Relaxed surfaces of PdSe2O5 (C2/c)

Miller indices refer to the conventional cell with roughly a = 12.2 Å, b = 5.5 Å, c = 7.2 Å, beta = 107.9°. A slab's termination, or an adsorbate's site, needn't be the most stable one. Unless it was free, the lattice is the bulk crystal's, which may come from another functional.

A (100) slab with H added as an adsorbate (1 H, 20 O, 4 Pd and 8 Se atoms, net moment 1 μB), relaxed in r2SCAN+rVV10 with the first 16 atoms held:
33
Lattice="5.598 0 0 0 7.065 0 0 0 23.3225" pbc="T T F"
Se 3.33 1.752 5.901
Se 2.268 5.284 5.901
O 4.314 0.397 6.016
O 4.316 3.105 6.019
O 1.284 3.929 6.016
O 1.282 6.637 6.019
O 2.508 1.75 7.499
Pd 0.001 3.518 7.518
O 3.09 5.282 7.499
Pd 5.597 7.051 7.518
O 4.296 0.41 9.013
O 4.303 3.101 9.015
O 1.303 3.943 9.013
O 1.295 6.633 9.015
Se 3.286 1.767 9.129
Se 2.312 5.299 9.129
Se 5.204 0.129 11.592
O 4.23 5.873 11.641
Se 0.519 3.639 11.703
O 1.518 4.976 11.695
O 4.221 1.481 11.842
O 1.535 2.294 11.874
Pd 2.884 1.897 13.318
Pd 2.918 5.376 13.264
O 5.412 3.793 13.401
O 0.384 7.037 13.389
O 4.212 1.501 14.833
O 1.557 2.267 14.801
Se 5.377 0.319 14.935
Se 0.613 3.675 14.991
O 1.664 4.963 14.988
O 4.268 5.888 14.987
H 3.565 6.038 15.643

A (100) slab (20 O, 4 Pd and 8 Se atoms), relaxed in HSE06+D4 with the first 16 atoms held:
32
Lattice="5.598 0 0 0 7.065 0 0 0 23.3225" pbc="T T F"
Se 3.33 1.752 5.901
Se 2.268 5.284 5.901
O 4.314 0.397 6.016
O 4.316 3.105 6.019
O 1.284 3.929 6.016
O 1.282 6.637 6.019
O 2.508 1.75 7.499
Pd 0.001 3.518 7.518
O 3.09 5.282 7.499
Pd 5.597 7.051 7.518
O 4.296 0.41 9.013
O 4.303 3.101 9.015
O 1.303 3.943 9.013
O 1.295 6.633 9.015
Se 3.286 1.767 9.129
Se 2.312 5.299 9.129
Se 5.101 0.066 11.676
Se 0.497 3.598 11.676
O 4.093 1.406 11.791
O 1.507 2.276 11.794
O 1.505 4.939 11.791
O 4.091 5.809 11.794
O 0.259 0.083 13.292
Pd 2.799 1.846 13.274
O 5.339 3.615 13.292
Pd 2.799 5.378 13.274
O 4.076 1.421 14.762
O 1.524 2.274 14.761
O 1.522 4.954 14.762
O 4.074 5.807 14.761
Se 5.057 0.081 14.876
Se 0.541 3.613 14.876

A (100) slab with H added as an adsorbate (1 H, 20 O, 4 Pd and 8 Se atoms, net moment 1 μB), relaxed in HSE06+D4 with the first 16 atoms held:
33
Lattice="5.598 0 0 0 7.065 0 0 0 23.3225" pbc="T T F"
Se 3.33 1.752 5.901
Se 2.268 5.284 5.901
O 4.314 0.397 6.016
O 4.316 3.105 6.019
O 1.284 3.929 6.016
O 1.282 6.637 6.019
O 2.508 1.75 7.499
Pd 0.001 3.518 7.518
O 3.09 5.282 7.499
Pd 5.597 7.051 7.518
O 4.296 0.41 9.013
O 4.303 3.101 9.015
O 1.303 3.943 9.013
O 1.295 6.633 9.015
Se 3.286 1.767 9.129
Se 2.312 5.299 9.129
Se 5.205 0.135 11.572
O 1.516 4.953 11.639
O 4.257 5.881 11.594
Se 0.532 3.628 11.676
O 4.206 1.461 11.821
O 1.553 2.301 11.852
Pd 2.926 5.366 13.228
Pd 2.882 1.89 13.283
O 0.347 7.047 13.345
O 5.465 3.789 13.363
O 1.563 2.263 14.75
O 4.201 1.482 14.785
Se 5.366 0.317 14.889
Se 0.629 3.661 14.946
O 1.675 4.933 14.988
O 4.303 5.908 14.988
H 3.595 6.05 15.633
